Relaxed structures from a DFT study of these cases:
- the reaction Si(tfac)* + Htfac(g) → Si(tfac)2* + H* (on O) (tfac = trifluoroacetylacetonate) at a top Si atom (originally bonded to 4 O) on amorphous SiO2 with 1.4 free OH per nm²
- a top Si atom (originally bonded to 4 O) carrying 1 tfac (the surface has 1 H on its O atoms; tfac = trifluoroacetylacetonate) on amorphous SiO2 with 1.4 free OH per nm²
- a top Si atom (originally bonded to 4 O) carrying 2 tfac (the surface has 2 H on its O atoms; tfac = trifluoroacetylacetonate) on amorphous SiO2 with 1.4 free OH per nm²

They can include metastable forms and reference structures, such as a clean host or a free molecule. Learned potentials proposed many of the starting structures, and made any amorphous part.

A slab (C10F6H18O62Si29), relaxed in r2SCAN+rVV10 with the first 34 atoms held:
125
Lattice="12.0481 0 0 -0.1842 12.0409 0 0 0 30" pbc="T T F"
H 6.495 8.504 6
H 1.397 2.37 6.221
H 5.891 4.253 6.189
H 11.44 11.547 6.235
O 0.269 11.591 6.618
O 0.771 2.226 6.933
O 8.161 3.645 7.092
H 10.633 4.226 7.212
Si 6.606 3.958 7.436
Si 6.571 8.685 7.449
Si 0.771 0.764 7.654
O 7.192 10.182 7.744
H 2.94 4.14 7.884
Si 9.444 3.98 8.027
O 5.941 2.668 8.148
O 7.549 7.546 8.092
O 5.076 8.57 8.086
O 2.237 0.405 8.21
O 6.488 5.182 8.481
O 9.145 0.083 8.704
O 11.695 0.874 8.784
O 9.067 5.368 8.81
O 3.884 10.753 8.875
O 9.703 2.679 8.951
Si 7.654 6.183 8.968
Si 7.948 10.878 9.001
Si 3.326 0.06 9.346
Si 10.2 1.178 9.301
Si 4.285 9.267 9.312
O 8.806 9.659 9.647
O 2.968 8.441 9.835
O 6.863 11.426 10.101
O 5.329 9.28 10.562
O 2.308 11.819 10.685
Si 3.059 4.289 9.372
O 3.145 5.882 9.534
O 4.471 1.133 9.634
Si 5.37 2.449 9.621
O 4.427 3.683 10.033
O 1.828 3.668 10.235
O 6.717 2.306 10.501
O 7.331 6.422 10.536
Si 2.889 7.037 10.607
O 10.349 1.064 10.885
O 1.439 6.85 11.266
Si 9.117 9.457 11.267
O 9.073 3.203 11.611
O 11.741 3.188 11.663
Si 1.297 3.357 11.748
O 4.116 7.104 11.675
O 10.56 10.027 11.692
Si 7.048 11.534 11.701
Si 7.664 2.453 11.767
O 8.986 7.918 11.796
Si 10.432 2.316 11.931
Si 5.021 8.432 11.943
Si 7.651 6.982 12.017
Si 1.973 0.297 12.149
O 7.97 10.281 12.078
O 8.122 0.858 12.192
O 1.956 1.939 12.23
O 6.433 7.933 12.545
O 0.296 11.794 12.484
H 10.809 6.761 12.646
O 5.731 11.789 12.592
O 1.571 4.669 12.706
Si 0.958 6.208 12.682
O 11.4 6.009 12.771
O 6.775 3.016 12.946
O 4.217 9.395 12.926
Si 11.223 10.736 13.018
O 7.823 5.829 13.126
O 2.832 11.72 13.227
O 10.314 1.671 13.374
O 1.444 7.289 13.794
O -0.049 9.564 13.834
Si 9.084 0.632 13.927
Si 3.548 10.452 13.947
O 9.985 11.38 13.889
Si 5.956 12.006 14.248
O 7.55 11.682 14.422
Si 6.993 2.662 14.526
Si 1.101 8.681 14.61
Si 7.622 5.553 14.749
O 5.876 1.49 14.796
O 8.431 1.955 14.772
H 6.504 7.483 14.849
O 2.432 9.618 14.76
O 4.791 11.041 14.852
H 11.372 5.674 15.006
O 6.885 4.13 15.175
O 9.091 5.504 15.353
O 6.63 6.681 15.361
O 11.483 5.884 15.941
H 0.215 7.365 16.108
O 0.599 8.28 16.077
H 10.402 10.098 16.275
F 10.686 1.356 16.391
H 8.704 9.874 16.646
Si 10.006 5.726 16.746
O 9.693 7.515 16.691
O 10.254 3.926 16.963
C 9.706 9.825 17.074
C 9.43 3.092 17.447
F 8.933 0.767 17.52
C 9.944 1.651 17.461
C 10.023 8.44 17.498
O 8.487 5.682 17.783
H 9.81 10.533 17.891
C 8.202 3.363 18.013
H 5.847 5.478 17.962
C 7.779 4.69 18.159
O 10.895 5.857 18.322
H 7.577 2.557 18.363
F 10.71 1.46 18.549
C 10.683 8.186 18.714
C 6.459 5.03 18.751
C 11.085 6.911 19.019
H 5.949 4.161 19.158
H 10.934 9.002 19.371
H 6.589 5.791 19.522
F 1.002 6.082 20.021
C 11.858 6.621 20.302
F 0.016 7.726 21.031
F 11.181 5.748 21.064

A slab (C10F6H18O62Si29), relaxed in r2SCAN+rVV10 with the first 34 atoms held:
125
Lattice="12.0481 0 0 -0.1842 12.0409 0 0 0 30" pbc="T T F"
H 6.495 8.504 6
H 1.397 2.37 6.221
H 5.891 4.253 6.189
H 11.44 11.547 6.235
O 0.269 11.591 6.618
O 0.771 2.226 6.933
O 8.161 3.645 7.092
H 10.633 4.226 7.212
Si 6.606 3.958 7.436
Si 6.571 8.685 7.449
Si 0.771 0.764 7.654
O 7.192 10.182 7.744
H 2.94 4.14 7.884
Si 9.444 3.98 8.027
O 5.941 2.668 8.148
O 7.549 7.546 8.092
O 5.076 8.57 8.086
O 2.237 0.405 8.21
O 6.488 5.182 8.481
O 9.145 0.083 8.704
O 11.695 0.874 8.784
O 9.067 5.368 8.81
O 3.884 10.753 8.875
O 9.703 2.679 8.951
Si 7.654 6.183 8.968
Si 7.948 10.878 9.001
Si 3.326 0.06 9.346
Si 10.2 1.178 9.301
Si 4.285 9.267 9.312
O 8.806 9.659 9.647
O 2.968 8.441 9.835
O 6.863 11.426 10.101
O 5.329 9.28 10.562
O 2.308 11.819 10.685
Si 3.057 4.289 9.373
O 3.138 5.882 9.538
O 4.471 1.133 9.634
Si 5.369 2.451 9.621
O 4.425 3.684 10.032
O 1.826 3.664 10.234
O 6.713 2.312 10.507
O 7.33 6.423 10.535
Si 2.888 7.039 10.611
O 10.35 1.062 10.885
O 1.439 6.856 11.277
Si 9.118 9.455 11.266
O 9.075 3.201 11.612
O 11.741 3.187 11.665
Si 1.297 3.355 11.749
O 4.118 7.105 11.676
O 10.56 10.024 11.692
Si 7.049 11.535 11.701
Si 7.665 2.454 11.771
O 8.985 7.916 11.795
Si 10.433 2.313 11.931
Si 5.023 8.433 11.943
Si 7.65 6.982 12.015
Si 1.974 0.295 12.15
O 7.972 10.282 12.077
O 8.122 0.859 12.191
O 1.956 1.937 12.232
O 6.435 7.936 12.543
O 0.297 11.789 12.483
O 5.733 11.789 12.593
O 1.573 4.667 12.707
Si 0.959 6.205 12.689
H 10.808 6.755 12.658
O 11.401 6.005 12.781
O 4.219 9.396 12.926
O 6.785 3.019 12.956
Si 11.226 10.73 13.019
O 7.816 5.826 13.123
O 2.833 11.72 13.228
O 10.317 1.664 13.373
O 1.445 7.28 13.809
O -0.044 9.557 13.831
Si 9.09 0.625 13.93
Si 3.551 10.453 13.947
O 9.99 11.374 13.893
Si 5.96 12.005 14.249
O 7.553 11.676 14.42
Si 7.008 2.659 14.534
Si 1.105 8.679 14.612
Si 7.612 5.564 14.747
O 5.886 1.489 14.8
O 8.442 1.946 14.781
O 2.436 9.617 14.76
H 6.478 7.485 14.854
O 4.793 11.042 14.853
H 11.375 5.691 15.074
O 6.916 4.125 15.19
O 9.084 5.58 15.348
O 6.576 6.662 15.339
O 11.459 5.907 16.011
H 0.21 7.386 16.137
O 0.605 8.294 16.084
F 10.7 1.367 16.409
H 10.634 10.137 16.508
H 8.894 9.912 16.656
Si 9.959 5.726 16.774
O 9.666 7.524 16.794
O 10.189 3.916 16.916
C 9.837 9.83 17.194
F 8.939 0.746 17.509
C 9.94 1.643 17.47
C 9.409 3.079 17.463
C 10.104 8.422 17.579
O 8.41 5.655 17.757
H 5.78 5.367 17.974
C 8.207 3.34 18.087
H 9.854 10.493 18.056
C 7.742 4.657 18.186
O 10.805 5.777 18.375
H 7.62 2.529 18.486
F 10.692 1.451 18.57
C 10.833 8.119 18.746
C 6.416 4.978 18.775
C 11.13 6.816 19.047
H 5.939 4.112 19.226
H 11.186 8.914 19.381
H 6.524 5.777 19.509
F 1.01 5.83 19.975
C 11.926 6.464 20.3
F 0.203 7.55 21.015
F 11.21 5.65 21.091

A slab (C10F6H18O62Si29), relaxed in r2SCAN+rVV10 with the first 34 atoms held:
125
Lattice="12.0481 0 0 -0.1842 12.0409 0 0 0 30" pbc="T T F"
H 6.495 8.504 6
H 1.397 2.37 6.221
H 5.891 4.253 6.189
H 11.44 11.547 6.235
O 0.269 11.591 6.618
O 0.771 2.226 6.933
O 8.161 3.645 7.092
H 10.633 4.226 7.212
Si 6.606 3.958 7.436
Si 6.571 8.685 7.449
Si 0.771 0.764 7.654
O 7.192 10.182 7.744
H 2.94 4.14 7.884
Si 9.444 3.98 8.027
O 5.941 2.668 8.148
O 7.549 7.546 8.092
O 5.076 8.57 8.086
O 2.237 0.405 8.21
O 6.488 5.182 8.481
O 9.145 0.083 8.704
O 11.695 0.874 8.784
O 9.067 5.368 8.81
O 3.884 10.753 8.875
O 9.703 2.679 8.951
Si 7.654 6.183 8.968
Si 7.948 10.878 9.001
Si 3.326 0.06 9.346
Si 10.2 1.178 9.301
Si 4.285 9.267 9.312
O 8.806 9.659 9.647
O 2.968 8.441 9.835
O 6.863 11.426 10.101
O 5.329 9.28 10.562
O 2.308 11.819 10.685
Si 3.051 4.288 9.373
O 4.472 1.133 9.637
Si 5.37 2.451 9.62
O 3.113 5.879 9.551
O 4.419 3.681 10.033
O 1.813 3.653 10.226
O 6.726 2.313 10.493
O 7.337 6.39 10.543
Si 2.88 7.044 10.62
O 10.385 1.088 10.886
O 1.436 6.862 11.305
Si 9.115 9.441 11.267
O 9.084 3.211 11.623
O 11.73 3.269 11.72
O 4.107 7.108 11.682
O 10.558 10.024 11.678
Si 7.052 11.529 11.699
Si 7.67 2.457 11.762
Si 1.312 3.368 11.753
O 8.963 7.913 11.777
Si 10.447 2.325 11.939
Si 5.025 8.43 11.947
Si 7.646 6.975 12.026
Si 1.969 0.291 12.147
O 7.976 10.285 12.079
O 8.142 0.859 12.181
O 1.931 1.937 12.229
H 10.964 5.395 12.502
O 6.429 7.924 12.526
O 0.29 11.795 12.473
O 5.738 11.809 12.586
O 1.637 4.673 12.7
Si 1.007 6.214 12.733
O 6.774 3.007 12.939
O 11.446 6.103 12.94
O 4.211 9.411 12.908
Si 11.223 10.724 13.002
O 7.818 5.81 13.136
O 2.831 11.733 13.228
O 10.332 1.679 13.38
O 1.463 7.297 13.849
O -0.028 9.576 13.823
Si 9.077 0.624 13.892
Si 3.556 10.461 13.94
O 9.986 11.388 13.86
Si 5.96 12.008 14.244
O 7.553 11.683 14.41
Si 6.997 2.66 14.519
Si 1.11 8.714 14.627
O 8.441 1.951 14.749
O 5.884 1.491 14.801
Si 7.696 5.523 14.762
O 2.446 9.642 14.769
O 4.795 11.052 14.847
H 11.363 5.999 14.908
O 6.89 4.128 15.166
O 9.194 5.342 15.288
O 6.859 6.72 15.454
H 11.248 1.505 15.792
O 11.504 6.035 15.867
H 7.37 7.349 15.97
H 0.189 7.471 16.145
O 0.614 8.367 16.111
F 9.763 10.053 16.397
O 10.657 3.796 16.644
Si 10.12 5.523 16.668
C 10.799 1.465 16.785
H 10.145 0.601 16.886
O 9.485 7.246 16.872
C 10.087 2.741 17.059
F 7.912 9.349 17.272
H 11.615 1.36 17.506
C 9.232 9.48 17.479
C 9.863 8.111 17.724
C 8.88 2.76 17.785
O 8.701 5.123 17.76
H 8.427 1.834 18.101
C 8.285 3.959 18.084
O 11.07 5.644 18.227
F 6.076 4.757 18.326
F 9.404 10.316 18.516
C 10.749 7.916 18.757
C 7.007 4.011 18.918
C 11.334 6.657 18.953
F 6.496 2.791 19.132
H 11.012 8.738 19.403
H 1.274 6.366 19.568
C 0.285 6.435 20.033
F 7.275 4.558 20.119
H 0.093 5.482 20.526
H 0.295 7.247 20.757

A slab (C10F6H18O62Si29), relaxed in r2SCAN+rVV10 with the first 34 atoms held:
125
Lattice="12.0481 0 0 -0.1842 12.0409 0 0 0 30" pbc="T T F"
H 6.495 8.504 6
H 1.397 2.37 6.221
H 5.891 4.253 6.189
H 11.44 11.547 6.235
O 0.269 11.591 6.618
O 0.771 2.226 6.933
O 8.161 3.645 7.092
H 10.633 4.226 7.212
Si 6.606 3.958 7.436
Si 6.571 8.685 7.449
Si 0.771 0.764 7.654
O 7.192 10.182 7.744
H 2.94 4.14 7.884
Si 9.444 3.98 8.027
O 5.941 2.668 8.148
O 7.549 7.546 8.092
O 5.076 8.57 8.086
O 2.237 0.405 8.21
O 6.488 5.182 8.481
O 9.145 0.083 8.704
O 11.695 0.874 8.784
O 9.067 5.368 8.81
O 3.884 10.753 8.875
O 9.703 2.679 8.951
Si 7.654 6.183 8.968
Si 7.948 10.878 9.001
Si 3.326 0.06 9.346
Si 10.2 1.178 9.301
Si 4.285 9.267 9.312
O 8.806 9.659 9.647
O 2.968 8.441 9.835
O 6.863 11.426 10.101
O 5.329 9.28 10.562
O 2.308 11.819 10.685
Si 2.899 4.309 9.391
Si 5.316 2.538 9.624
O 4.479 1.155 9.662
O 2.908 5.892 9.671
O 4.279 3.709 9.993
O 1.671 3.637 10.254
O 7.335 6.48 10.513
O 6.608 2.754 10.57
Si 2.789 7.094 10.726
O 10.465 1.079 10.89
Si 9.235 9.521 11.239
O 1.396 6.913 11.56
O 10.764 9.955 11.566
Si 7.709 2.588 11.718
O 9.19 3.256 11.677
O 4.074 7.181 11.737
Si 7.191 11.658 11.656
O 8.104 1.032 11.755
Si 1.323 3.336 11.828
O 9.017 8.009 11.773
Si 10.41 2.213 12.05
O 11.787 3.061 12.04
Si 7.7 7.08 11.959
Si 5.058 8.465 11.951
O 8.209 10.478 12.074
Si 2.117 0.32 12.168
O 2.096 1.953 12.248
O 6.474 7.977 12.523
O 0.46 11.777 12.527
O 5.954 11.871 12.683
O 1.753 4.636 12.751
O 4.392 9.51 12.949
Si 11.533 10.525 12.893
O 7.886 5.881 13.003
Si 1.161 6.178 13.024
O 7.021 3.04 13.076
O 3.04 11.826 13.231
O 10.13 1.473 13.473
O 0.409 9.373 13.557
O 11.75 5.943 13.687
O 10.37 11.006 13.919
O 1.931 7.25 14.024
Si 3.811 10.596 13.971
Si 6.407 0.115 14.29
H 0.354 1.458 14.313
Si 9.649 0.222 14.426
O 7.839 11.898 14.457
Si 8.031 5.567 14.583
Si 1.486 8.728 14.605
Si 7.106 2.894 14.673
O 9.532 4.987 14.743
O 2.725 9.765 14.823
O 6.126 1.606 14.931
O 5.045 11.19 14.895
O 11.697 3.763 15.013
O 6.922 4.456 15.111
C 0.834 1.733 15.247
Si 11.093 5.462 15.18
H 1.886 1.451 15.251
H 9.175 3.161 15.335
O 8.502 2.46 15.394
C 0.668 3.178 15.513
O 7.766 6.9 15.477
O 10.556 7.125 15.534
H 9.184 9.245 15.587
H 6.852 7.071 15.715
O 10.123 0.397 15.972
H 0.319 1.177 16.039
O 0.6 5.944 16.102
O 0.872 8.632 16.095
C 1.619 3.833 16.319
H 9.582 1.043 16.437
H 0.673 7.728 16.367
H 10.653 9.695 16.435
C 9.743 9.093 16.509
C 1.514 5.172 16.56
C 10.134 7.673 16.614
H 2.441 3.27 16.731
F 3.3 6.715 16.692
O 10.646 4.877 16.919
C 2.542 5.893 17.43
H 9.166 9.423 17.371
C 10.073 6.984 17.837
C 10.316 5.633 17.89
F 3.354 5.035 18.057
F 1.914 6.629 18.357
H 9.763 7.51 18.726
F 9.353 3.841 19.085
C 10.204 4.868 19.206
F 11.407 4.367 19.537
F 9.786 5.639 20.215
